Relaxed structures from a DFT study of a Si vacancy near the interface of SiO2 on Si0.75Ge0.25(001) strained to Si

They can include metastable forms and reference structures, such as a clean host or a free molecule. Learned potentials proposed many of the starting structures, and made any amorphous part.

A periodic cell (Ge20H6O69Si112, charge +2), relaxed in r2SCAN:
207
Lattice="10.8886 0 0 0 10.8886 0 0.5327 0.1803 30.2467" pbc="T T T"
O 2.825 8.164 0.158
O 8.344 2.654 0.286
H 1.543 2.664 0.557
Si 4.404 4.035 0.635
Si 1.706 7.019 0.561
Si 3.901 9.334 0.6
Si 7.456 7.447 0.699
Si 9.217 9.112 0.787
Si 7.391 1.464 0.913
Si 9.399 3.756 0.921
Si 1.051 1.37 1.086
Si 2.824 5.352 1.858
Si 8.26 5.57 1.91
Si 0.135 8.1 1.929
Si 5.586 8.249 1.918
Si 2.763 0.029 1.997
Si 5.701 2.685 2.056
Si 8.628 10.801 2.371
Si 10.507 2.582 2.67
Si 4.204 6.783 3.207
Si 4.197 1.373 3.316
Si 1.424 4.058 3.318
Si 6.988 4.17 3.317
Si 9.675 6.783 3.344
Si 1.44 9.488 3.297
Si 6.904 9.554 3.388
Ge 10.639 10.82 4.373
Si 8.606 2.864 4.469
Si 2.89 8.184 4.642
Si 2.818 2.738 4.68
Ge 5.507 5.431 4.702
Si 8.258 8.133 4.706
Ge 5.557 0.035 4.762
Ge 0.166 5.477 4.767
Ge 1.316 1.334 5.912
Ge 7.13 1.456 5.937
Si 4.178 4.051 6.096
Si 9.678 4.115 6.121
Ge 6.897 6.803 6.115
Ge 1.579 6.861 6.115
Si 4.174 9.528 6.092
Si 9.585 9.491 6.075
Si 5.645 2.744 7.396
Si 2.749 10.888 7.388
Si 10.986 2.713 7.474
Si 2.88 5.431 7.511
Si 8.282 5.429 7.491
Si 5.527 8.196 7.5
Si 11.016 8.203 7.456
Si 8.306 10.898 7.462
Si 4.187 1.389 8.695
Si 1.511 4.043 8.813
Si 6.949 4.068 8.844
Si 9.652 6.816 8.79
Si 1.478 9.531 8.829
Si 6.918 9.553 8.813
Si 9.633 1.368 8.853
Si 4.202 6.825 8.873
Si 2.911 2.733 10.183
Ge 10.996 5.406 10.203
Si 2.837 8.201 10.235
Si 8.295 8.178 10.165
Ge 5.489 10.919 10.175
Si 8.293 2.731 10.254
Ge 5.578 5.431 10.252
Ge 10.998 10.871 10.254
Ge 1.555 1.377 11.608
Ge 6.862 1.41 11.637
Si 4.217 4.061 11.635
Si 9.65 4.068 11.642
Ge 1.502 6.786 11.619
Ge 6.983 6.836 11.638
Si 9.597 9.479 11.592
Si 4.163 9.573 11.62
Si 8.209 10.823 12.938
Si 11.053 2.724 12.996
Si 2.911 5.43 13.023
Si 10.928 8.104 12.974
Si 5.558 8.245 12.955
Si 5.527 2.78 13.125
Si 8.333 5.432 13.06
Si 2.861 10.907 13.092
Si 9.601 1.297 14.188
Si 4.271 6.886 14.326
Si 1.42 9.437 14.271
Si 1.556 4.064 14.365
Si 6.878 9.532 14.396
Si 4.179 1.415 14.523
Si 6.972 4.135 14.464
Si 9.638 6.801 14.466
Si 10.884 10.756 15.551
Si 8.378 2.651 15.663
Si 2.802 8.158 15.659
Ge 11.091 5.409 15.787
Ge 5.778 5.755 15.816
Si 8.254 8.211 15.787
Si 3.025 2.976 15.918
Ge 5.573 10.914 15.888
O 1.037 0.903 16.271
Si 10.069 3.625 16.955
Si 7.295 1.174 17.131
Si 4.216 4.605 17.065
Si 1.812 6.581 17.096
Si 3.945 9.602 17.066
Si 9.408 9.755 17.076
Si 0.801 2.011 17.439
O 2.311 2.628 17.403
Ge 6.936 7.185 17.51
O 3.031 5.613 17.606
O 8.365 10.913 17.613
H 3.006 10.539 17.744
O 5.032 3.992 18.323
H 9.619 4.019 18.299
O 6.816 2.037 18.423
O 1.104 7.226 18.403
O 10.005 8.979 18.385
Si 5.317 8.572 18.617
O 11.213 1.234 18.767
Si 6.328 3.425 19.107
O 7.555 4.495 19.142
O 9.596 6.447 19.182
Si 10.647 7.697 19.164
Si 8.025 6.038 19.408
O 5.879 9.896 19.417
O 4.762 7.537 19.765
Si 10.939 1.273 20.367
O 5.849 3.133 20.6
O 11.08 8.176 20.64
O 9.347 1.21 20.718
O 0.689 2.65 20.887
Si 5.622 10.444 20.934
O 4.638 0.829 21.014
O 7.773 6.337 20.991
O 0.722 10.812 20.977
O 3.268 3.037 21.24
Si 4.577 7.686 21.384
Si 4.713 2.383 21.472
O 7.047 10.906 21.501
Si 10.955 9.468 21.614
O 1.579 5.007 21.716
O 3.061 7.273 21.748
Si 8.595 0.261 21.814
Si 1.789 3.384 21.814
O 4.934 9.226 21.76
O 9.366 9.725 21.828
O 5.554 6.709 22.209
Si 7.042 6.129 22.438
Si 2.353 6.107 22.621
O 7 4.568 22.883
O 5.217 2.557 23.001
O 0.793 9.194 23.02
O 8.699 0.94 23.264
O 1.541 2.805 23.3
O 3.494 5.266 23.404
O 7.738 6.968 23.637
Si 6.22 3.512 23.847
O 1.413 6.768 23.751
H 1.977 3.214 24.054
Si 0.689 8.131 24.232
O 10.046 7.778 24.513
Si 8.088 1.198 24.725
O 7.218 2.561 24.686
O 5.37 4.365 24.933
Si 3.95 5.123 24.938
Si 8.618 7.237 24.971
O 7.187 10.81 25.205
O 2.786 4.207 25.615
O 4.089 6.575 25.623
O 1.333 8.739 25.573
O 9.355 1.421 25.703
O 8.785 5.845 25.802
O 7.983 8.373 25.946
O 5.467 8.846 26.068
Si 6.92 9.566 26.216
H 2.911 10.626 26.156
O 0.807 2.617 26.361
Si 4.559 7.664 26.724
Si 2.185 9.489 26.727
Si 10.181 2.219 26.821
Si 2.088 3.462 26.864
O 9.384 3.588 27.182
Si 8.99 5.159 27.248
O 3.244 8.395 27.333
O 3.195 2.483 27.542
O 5.267 4.144 27.699
O 7.023 10.191 27.726
O 5.402 6.827 27.849
O 1.641 4.583 27.934
O 1.207 10.052 27.907
O 10.205 5.917 28.042
O 10.323 1.204 28.08
O 7.611 5.323 28.08
O 5.581 1.514 28.166
Si 4.593 2.787 28.291
Si 6.03 5.423 28.362
Si 6.269 0.203 28.832
Si 11.088 10.894 28.847
Si 0.615 5.401 28.861
O 1.448 6.64 29.491
H 7.723 7.399 29.506
O 10.019 9.864 29.514
O 5.102 10.194 29.526
O 4.282 3.108 29.859
O 7.339 0.686 29.969
O 10.995 4.394 30.031
O 5.793 5.297 29.979
O 0.982 0.672 30.105

A periodic cell (Ge20H6O69Si112, charge -3, net moment 1 μB), relaxed in r2SCAN:
207
Lattice="10.8886 0 0 0 10.8886 0 0.5327 0.1803 30.2467" pbc="T T T"
O 2.831 8.245 0.168
O 8.332 2.757 0.251
Si 1.687 7.138 0.644
Si 3.946 9.37 0.674
Si 1.331 1.38 0.791
Si 4.523 4.152 0.754
Si 7.503 7.499 0.802
Si 7.293 1.618 0.875
Si 9.432 3.83 0.887
Si 9.195 9.235 0.884
Si 2.844 5.429 1.864
Si 2.868 0.102 2.026
Si 8.31 5.597 1.992
Si 0.134 8.237 2.023
Si 5.604 8.278 1.984
Si 10.889 2.613 2.24
Si 5.822 2.865 2.231
Si 8.376 0.109 2.277
Si 1.482 4.106 3.317
Si 4.223 6.804 3.27
Si 4.28 1.455 3.385
Si 9.738 6.812 3.404
Si 1.506 9.59 3.376
Si 6.875 9.626 3.456
Si 7.242 4.199 3.615
Si 9.575 1.531 3.808
Si 2.858 2.781 4.711
Ge 5.554 5.461 4.733
Si 2.857 8.159 4.677
Si 8.3 8.197 4.713
Ge 10.819 5.205 4.816
Ge 0.127 10.86 4.834
Ge 5.592 0.117 4.881
Si 8.95 3.419 5.459
Ge 1.441 6.74 6.05
Ge 7.134 1.618 6.109
Si 4.197 4.081 6.147
Si 4.159 9.523 6.126
Ge 1.495 1.423 6.175
Ge 6.941 6.845 6.156
Si 9.607 9.498 6.182
Si 10.764 2.761 7.328
Si 8.299 5.21 7.266
Si 5.546 2.716 7.52
Si 2.803 5.411 7.499
Si 10.965 8.096 7.482
Si 5.512 8.189 7.515
Si 2.818 10.864 7.513
Si 8.256 10.903 7.522
Si 1.379 3.978 8.744
Si 9.566 6.656 8.718
Si 4.165 1.363 8.841
Si 6.931 4.081 8.832
Si 1.44 9.472 8.838
Si 9.645 1.356 8.861
Si 4.159 6.795 8.863
Si 6.904 9.518 8.86
Si 8.275 8.082 10.119
Si 2.804 2.719 10.175
Si 8.275 2.723 10.221
Ge 5.539 5.401 10.239
Ge 10.956 5.357 10.17
Si 2.818 8.172 10.231
Ge 5.505 10.888 10.238
Ge 10.956 10.82 10.252
Ge 1.5 1.34 11.624
Si 4.161 4.027 11.621
Si 9.624 4.038 11.643
Ge 1.461 6.748 11.6
Ge 6.944 6.802 11.638
Si 9.557 9.408 11.576
Si 4.135 9.542 11.64
Ge 6.876 1.399 11.659
Si 5.529 8.208 12.95
Si 8.202 10.779 12.933
Si 11.003 2.689 12.994
Si 2.87 5.397 13.006
Si 8.3 5.399 13.043
Si 10.9 8.066 12.958
Si 5.488 2.756 13.106
Si 2.824 10.881 13.09
Si 9.583 1.251 14.204
Si 4.231 6.855 14.317
Si 1.381 9.404 14.27
Si 1.519 4.029 14.36
Si 6.938 4.101 14.448
Si 6.845 9.504 14.387
Si 4.15 1.393 14.52
Si 9.609 6.767 14.454
Si 8.337 2.613 15.647
Si 10.862 10.719 15.553
Si 2.774 8.13 15.656
Ge 11.055 5.382 15.777
Ge 5.736 5.71 15.795
Si 8.232 8.189 15.765
Si 2.994 2.953 15.896
Ge 5.547 10.895 15.876
O 1.03 0.815 16.34
Si 10.035 3.584 16.931
Si 4.18 4.579 17.04
Si 9.373 9.728 17.049
Si 7.272 1.141 17.118
Si 1.787 6.543 17.074
Si 3.928 9.578 17.067
Si 0.777 1.995 17.415
O 2.284 2.609 17.407
Ge 6.897 7.161 17.471
O 3 5.58 17.629
O 8.34 10.883 17.639
H 3.002 10.491 17.796
H 9.603 3.941 18.298
O 4.987 3.961 18.329
O 6.793 2.001 18.437
O 1.085 7.192 18.405
O 9.967 8.954 18.387
Si 5.312 8.547 18.595
O 11.207 1.278 18.8
Si 6.297 3.4 19.077
Si 10.612 7.659 19.122
O 7.518 4.475 19.155
O 9.571 6.404 19.172
Si 7.981 6.035 19.353
O 5.906 9.842 19.46
O 4.74 7.529 19.777
Si 10.918 1.25 20.373
O 5.83 3.114 20.591
O 11.031 8.125 20.622
O 9.327 1.18 20.739
O 4.652 0.792 21.046
O 0.662 2.586 21.003
O 7.748 6.346 20.958
Si 5.633 10.401 20.954
O 0.692 10.767 20.953
O 3.259 2.963 21.282
Si 4.565 7.666 21.381
Si 4.729 2.352 21.477
Si 10.929 9.42 21.579
O 7.037 10.881 21.576
O 1.602 4.954 21.706
Si 8.594 0.239 21.848
O 3.047 7.256 21.763
O 4.925 9.199 21.795
O 9.35 9.696 21.85
Si 1.794 3.335 21.865
O 5.536 6.684 22.214
Si 7.043 6.137 22.405
Si 2.344 6.072 22.612
O 7.025 4.575 22.863
O 5.246 2.555 23.003
O 0.796 9.148 22.971
O 8.749 0.932 23.29
O 1.575 2.82 23.379
O 3.49 5.264 23.417
O 7.739 6.995 23.596
O 1.334 6.7 23.697
Si 6.247 3.526 23.836
H 2.018 3.246 24.122
Si 0.679 8.094 24.188
O 10.029 7.814 24.509
O 7.26 2.584 24.664
Si 8.141 1.228 24.753
O 5.399 4.389 24.908
Si 3.975 5.143 24.95
Si 8.595 7.26 24.952
O 7.229 10.843 25.211
O 1.416 8.678 25.475
O 2.828 4.219 25.629
O 4.118 6.609 25.596
O 9.403 1.499 25.72
O 8.756 5.855 25.748
O 7.956 8.398 25.918
O 5.455 8.892 26.033
Si 6.911 9.605 26.231
H 2.858 10.631 26.15
O 0.828 2.734 26.448
Si 4.568 7.701 26.72
Si 2.146 9.468 26.692
Si 10.205 2.287 26.889
Si 2.1 3.605 26.948
O 9.385 3.659 27.186
Si 9.01 5.24 27.237
O 3.235 8.41 27.304
O 3.178 2.67 27.696
O 5.323 4.214 27.705
O 1.031 9.967 27.742
O 6.988 10.236 27.717
O 5.425 6.881 27.824
O 1.671 4.842 27.869
O 10.236 6.075 27.905
O 5.457 1.5 28.003
O 10.351 1.233 28.098
O 7.64 5.426 28.056
Si 4.654 2.865 28.348
Si 6.068 5.496 28.403
Si 6.198 0.281 28.808
Si 0.6 5.586 28.841
Si 11.087 10.855 28.831
O 1.39 6.802 29.536
O 9.998 9.91 29.545
O 5.103 10.235 29.54
H 7.751 7.514 29.594
O 7.235 0.96 29.822
O 1.214 0.512 29.936
O 4.6 3.13 29.933
O 10.897 4.501 29.857
O 5.855 5.406 29.997
H 2.446 2.637 30.221

A periodic cell (Ge20H6O69Si112, charge +1, net moment 1 μB), relaxed in r2SCAN:
207
Lattice="10.8886 0 0 0 10.8886 0 0.5327 0.1803 30.2467" pbc="T T T"
O 8.367 2.711 0.237
O 2.815 8.197 0.164
Si 1.65 7.101 0.593
Si 3.953 9.295 0.644
Si 7.239 1.597 0.704
Si 4.297 4.093 0.662
Si 7.434 7.438 0.651
Si 9.171 9.099 0.677
Si 9.391 3.88 0.767
Si 0.935 0.757 1.245
H 1.101 2.395 1.156
Si 2.823 5.467 1.906
Si 8.254 5.597 1.878
Si 5.684 2.782 2.024
Si 0.107 8.182 1.988
Si 5.628 8.242 1.959
Si 8.271 10.827 1.982
Si 2.921 10.821 2.12
Si 10.878 2.946 2.302
Si 10.165 0.868 2.928
Si 7.032 4.19 3.31
Si 4.304 6.757 3.272
Si 4.287 1.429 3.367
Si 9.672 6.772 3.358
Si 1.596 9.382 3.433
Si 6.913 9.6 3.432
Si 1.559 4.186 3.453
Si 2.92 2.766 4.745
Si 2.983 8.062 4.748
Si 8.322 8.187 4.707
Ge 5.718 0.191 4.846
Ge 10.843 5.299 4.843
Ge 5.623 5.411 4.758
Ge 0.246 10.756 4.826
Si 4.269 9.566 6.136
Ge 1.539 1.404 6.153
Ge 7.318 1.722 6.169
Si 9.351 3.766 6.164
Si 4.249 4.079 6.176
Ge 1.499 6.749 6.162
Ge 6.975 6.848 6.16
Si 9.638 9.494 6.167
Si 10.966 2.693 7.533
Si 5.656 2.781 7.54
Si 8.289 5.379 7.518
Si 0.141 8.163 7.523
Si 5.579 8.21 7.538
Si 2.89 10.879 7.519
Si 8.363 10.924 7.543
Si 2.885 5.414 7.559
Si 4.258 1.378 8.835
Si 9.683 6.762 8.844
Si 1.502 4.041 8.87
Si 4.218 6.839 8.904
Si 1.519 9.515 8.879
Si 6.958 9.559 8.876
Si 9.688 1.343 8.968
Si 6.95 4.112 8.961
Si 2.914 2.725 10.23
Si 8.328 8.152 10.185
Si 8.326 2.746 10.305
Ge 11.029 5.397 10.263
Ge 5.572 5.463 10.321
Si 2.874 8.201 10.276
Ge 11.05 10.842 10.323
Ge 5.563 10.912 10.266
Si 9.625 9.449 11.634
Ge 1.59 1.367 11.678
Ge 6.915 1.417 11.71
Si 4.218 4.066 11.686
Si 9.683 4.065 11.708
Ge 1.535 6.789 11.67
Ge 7.003 6.853 11.694
Si 4.196 9.569 11.678
Si 11.078 2.719 13.039
Si 10.957 8.093 13.01
Si 5.584 8.245 13.001
Si 8.249 10.809 12.972
Si 2.926 5.428 13.07
Si 8.358 5.439 13.091
Si 2.897 10.902 13.14
Si 5.548 2.784 13.155
Si 9.64 1.276 14.226
Si 1.445 9.426 14.308
Si 1.577 4.057 14.416
Si 4.294 6.882 14.367
Si 6.905 9.532 14.434
Si 6.992 4.141 14.492
Si 9.665 6.8 14.506
Si 4.209 1.423 14.568
Si 10.923 10.75 15.579
Si 8.399 2.646 15.669
Si 2.828 8.155 15.693
Ge 11.106 5.408 15.821
Ge 5.792 5.742 15.846
Si 8.288 8.22 15.81
Ge 5.604 10.921 15.908
Si 3.044 2.972 15.956
O 1.091 0.9 16.282
Si 10.087 3.612 16.973
Si 7.326 1.171 17.142
Si 4.229 4.604 17.09
Si 1.833 6.577 17.125
Si 3.971 9.617 17.085
Si 9.442 9.761 17.093
Si 0.821 2.002 17.443
O 2.329 2.624 17.45
Ge 6.952 7.191 17.51
O 3.048 5.609 17.648
O 8.397 10.917 17.64
H 3.031 10.547 17.77
H 9.622 3.978 18.322
O 6.843 2.039 18.434
O 5.044 3.993 18.358
O 1.123 7.223 18.437
O 10.017 8.977 18.414
Si 5.346 8.583 18.616
O 11.205 1.191 18.749
Si 6.35 3.423 19.114
O 7.569 4.498 19.169
O 9.609 6.432 19.195
Si 10.653 7.685 19.172
Si 8.028 6.051 19.396
O 5.931 9.884 19.453
O 4.762 7.553 19.761
Si 10.923 1.253 20.34
O 5.876 3.111 20.61
O 9.333 1.205 20.708
O 11.059 8.157 20.663
O 0.677 2.636 20.841
O 4.634 0.82 21.019
O 7.758 6.373 20.979
Si 5.63 10.442 20.952
O 0.701 10.803 20.981
O 3.267 3.026 21.18
Si 4.561 7.698 21.369
Si 4.71 2.381 21.45
O 1.581 4.996 21.613
Si 10.927 9.462 21.612
O 7.031 10.933 21.566
Si 1.787 3.375 21.744
O 3.037 7.293 21.72
Si 8.591 0.278 21.826
O 4.927 9.228 21.775
O 9.342 9.732 21.841
O 5.521 6.707 22.2
Si 7.019 6.153 22.413
Si 2.324 6.094 22.54
O 6.991 4.591 22.862
O 5.171 2.592 22.992
O 0.754 9.183 23.024
O 1.537 2.817 23.238
O 8.738 0.982 23.268
O 3.465 5.261 23.336
O 7.697 7.005 23.617
O 1.335 6.708 23.654
Si 6.191 3.546 23.818
H 2.016 3.195 23.982
Si 0.654 8.07 24.186
O 10.021 7.731 24.528
Si 8.049 1.224 24.699
O 7.184 2.588 24.653
O 5.351 4.416 24.902
Si 3.907 5.128 24.872
Si 8.562 7.259 24.959
O 7.123 10.825 25.096
O 2.768 4.166 25.525
O 1.361 8.628 25.513
O 3.98 6.578 25.57
O 9.245 1.441 25.767
O 8.652 5.868 25.805
O 7.96 8.435 25.911
O 5.431 8.801 25.923
H 2.898 10.597 25.953
Si 6.842 9.592 26.116
O 0.67 2.752 26.287
Si 4.514 7.664 26.643
Si 2.187 9.488 26.596
Si 10.099 2.281 26.834
Si 1.941 3.609 26.789
O 9.307 3.646 27.224
Si 8.878 5.211 27.262
O 3.253 8.455 27.285
O 2.911 2.643 27.648
O 6.838 10.263 27.605
O 5.119 4.135 27.713
O 1.51 4.887 27.678
O 1.175 10.101 27.706
O 5.341 6.824 27.77
O 10.05 6.063 28.037
O 10.35 1.266 28.084
O 5.183 1.463 28.059
O 7.49 5.297 28.085
Si 4.361 2.828 28.325
Si 5.908 5.418 28.343
Si 6.086 0.281 28.708
Si 11.124 10.893 28.738
Si 0.532 5.569 28.758
O 10.097 9.833 29.415
O 1.374 6.734 29.51
H 7.587 7.38 29.487
O 7.193 1.018 29.63
O 5.125 10.196 29.579
O 10.971 4.433 29.825
O 1.167 0.599 29.941
O 4.144 3.139 29.915
O 5.65 5.34 29.953

A periodic cell (Ge20H6O69Si112), relaxed in r2SCAN:
207
Lattice="10.8886 0 0 0 10.8886 0 0.5327 0.1803 30.2467" pbc="T T T"
O 8.296 2.74 0.126
O 2.793 8.18 0.171
Si 1.642 7.081 0.624
Si 7.37 7.549 0.601
Si 3.896 9.321 0.643
Si 7.24 1.59 0.685
Si 4.316 4.084 0.715
Si 9.172 9.123 0.658
Si 9.307 3.88 0.765
H 1.274 2.527 0.907
Si 1.015 1.087 1.16
Si 8.24 5.718 1.727
Si 2.721 5.386 1.931
Si 0.104 8.209 1.984
Si 5.567 8.265 1.953
Si 8.308 10.84 1.975
Si 5.772 2.806 2.073
Si 2.877 10.89 2.069
Si 10.194 0.975 2.836
Si 9.909 3.232 2.906
Si 4.302 6.686 3.25
Si 4.269 1.466 3.345
Si 7.356 4.166 3.25
Si 9.64 6.816 3.327
Si 1.263 4.1 3.384
Si 1.613 9.42 3.398
Si 6.888 9.632 3.401
Si 2.808 2.79 4.663
Ge 5.748 5.347 4.677
Si 3.006 8.075 4.709
Si 8.296 8.223 4.684
Ge 5.706 0.234 4.825
Ge 0.219 10.788 4.753
Ge 10.849 5.414 4.884
Ge 1.521 1.397 6.123
Si 4.235 4.085 6.07
Ge 6.968 6.858 6.132
Si 9.633 9.531 6.13
Si 4.274 9.583 6.105
Ge 7.316 1.748 6.157
Si 9.376 3.825 6.182
Ge 1.52 6.835 6.167
Si 8.353 0.058 7.522
Si 10.973 2.701 7.521
Si 5.617 2.791 7.495
Si 2.908 5.441 7.504
Si 8.273 5.412 7.522
Si 0.133 8.216 7.514
Si 5.572 8.221 7.513
Si 2.882 10.888 7.494
Si 4.249 1.389 8.812
Si 1.524 4.063 8.83
Si 9.687 6.79 8.829
Si 6.918 4.123 8.931
Si 4.217 6.851 8.885
Si 1.511 9.548 8.875
Si 6.962 9.565 8.853
Si 9.681 1.36 8.953
Si 2.913 2.739 10.211
Ge 11.038 5.41 10.231
Si 8.327 8.168 10.175
Ge 5.559 10.919 10.241
Si 8.309 2.761 10.278
Ge 5.564 5.48 10.31
Si 2.867 8.214 10.256
Ge 11.044 10.87 10.319
Si 9.624 9.465 11.626
Ge 1.586 1.391 11.669
Ge 6.91 1.424 11.691
Si 4.215 4.076 11.674
Si 9.68 4.08 11.676
Ge 1.533 6.799 11.655
Ge 7.003 6.864 11.681
Si 4.194 9.579 11.659
Si 11.068 2.736 13.023
Si 10.955 8.103 13
Si 5.579 8.255 12.987
Si 8.245 10.822 12.965
Si 5.545 2.791 13.142
Si 2.921 5.437 13.059
Si 8.359 5.448 13.074
Si 2.893 10.914 13.124
Si 9.638 1.29 14.218
Si 1.445 9.438 14.297
Si 1.568 4.068 14.405
Si 4.291 6.892 14.356
Si 6.899 9.54 14.425
Si 6.994 4.146 14.476
Si 9.662 6.807 14.495
Si 4.205 1.428 14.559
Si 10.917 10.755 15.569
Si 8.393 2.652 15.664
Si 2.825 8.162 15.687
Ge 11.1 5.415 15.816
Ge 5.789 5.743 15.833
Si 8.28 8.221 15.803
Si 3.035 2.978 15.943
Ge 5.598 10.925 15.906
O 1.082 0.894 16.296
Si 10.08 3.618 16.967
Si 7.322 1.175 17.136
Si 4.226 4.607 17.076
Si 1.83 6.581 17.113
Si 3.971 9.614 17.089
Si 9.435 9.762 17.081
Si 0.815 2.009 17.443
O 2.321 2.633 17.442
Ge 6.948 7.186 17.509
O 3.048 5.616 17.64
O 8.395 10.92 17.637
H 3.035 10.541 17.784
O 5.039 3.994 18.348
H 9.619 3.984 18.319
O 6.84 2.038 18.435
O 1.12 7.221 18.431
O 10.013 8.977 18.405
Si 5.343 8.57 18.62
O 11.21 1.212 18.764
Si 6.339 3.421 19.111
O 7.56 4.496 19.181
O 9.604 6.433 19.198
Si 10.649 7.685 19.163
Si 8.024 6.049 19.406
O 5.932 9.869 19.461
O 4.768 7.54 19.774
Si 10.922 1.253 20.352
O 5.857 3.106 20.605
O 9.331 1.198 20.715
O 11.06 8.157 20.654
O 0.67 2.629 20.878
O 4.636 0.804 21.023
O 7.772 6.357 20.999
Si 5.634 10.427 20.959
O 0.699 10.798 20.985
O 3.26 3.001 21.209
Si 4.575 7.68 21.384
Si 4.71 2.364 21.459
O 1.589 4.983 21.642
Si 10.928 9.453 21.612
O 7.033 10.923 21.57
O 3.055 7.269 21.744
Si 8.592 0.269 21.833
Si 1.786 3.362 21.779
O 4.936 9.214 21.787
O 9.342 9.722 21.841
O 5.538 6.693 22.217
Si 7.033 6.129 22.434
Si 2.337 6.078 22.57
O 6.993 4.563 22.869
O 5.185 2.564 22.997
O 0.757 9.168 23.02
O 8.744 0.968 23.275
O 1.537 2.807 23.273
O 3.465 5.233 23.37
O 1.346 6.703 23.674
O 7.71 6.957 23.654
Si 6.198 3.519 23.832
H 1.995 3.193 24.027
Si 0.66 8.068 24.197
O 10.026 7.724 24.528
Si 8.064 1.202 24.715
O 7.195 2.564 24.664
O 5.356 4.383 24.916
Si 3.912 5.099 24.909
Si 8.58 7.236 24.993
O 7.138 10.801 25.101
O 1.365 8.64 25.514
O 2.777 4.143 25.573
O 3.992 6.556 25.586
O 9.266 1.417 25.772
O 8.7 5.866 25.863
O 7.97 8.419 25.926
O 5.44 8.777 25.914
H 2.928 10.584 25.943
Si 6.847 9.571 26.127
O 0.685 2.729 26.309
Si 2.201 9.493 26.602
Si 4.522 7.652 26.655
Si 1.947 3.583 26.842
Si 10.11 2.257 26.856
O 9.298 3.613 27.226
Si 8.878 5.177 27.318
O 3.259 8.446 27.281
O 6.832 10.239 27.609
O 2.919 2.632 27.714
O 5.102 4.14 27.736
O 1.49 4.85 27.723
O 1.2 10.123 27.7
O 5.347 6.821 27.784
O 5.199 1.45 28.024
O 10.363 1.256 28.103
O 7.473 5.271 28.105
O 10.035 5.978 28.154
Si 4.389 2.808 28.358
Si 5.895 5.415 28.379
Si 6.063 0.255 28.709
Si 11.161 10.895 28.767
Si 0.535 5.491 28.853
H 7.529 7.491 29.433
O 10.114 9.821 29.388
O 1.365 6.692 29.547
O 5.075 10.174 29.544
O 7.159 0.977 29.645
O 11.04 4.337 29.931
O 1.192 0.565 29.968
O 4.263 3.077 29.958
O 5.62 5.357 29.983
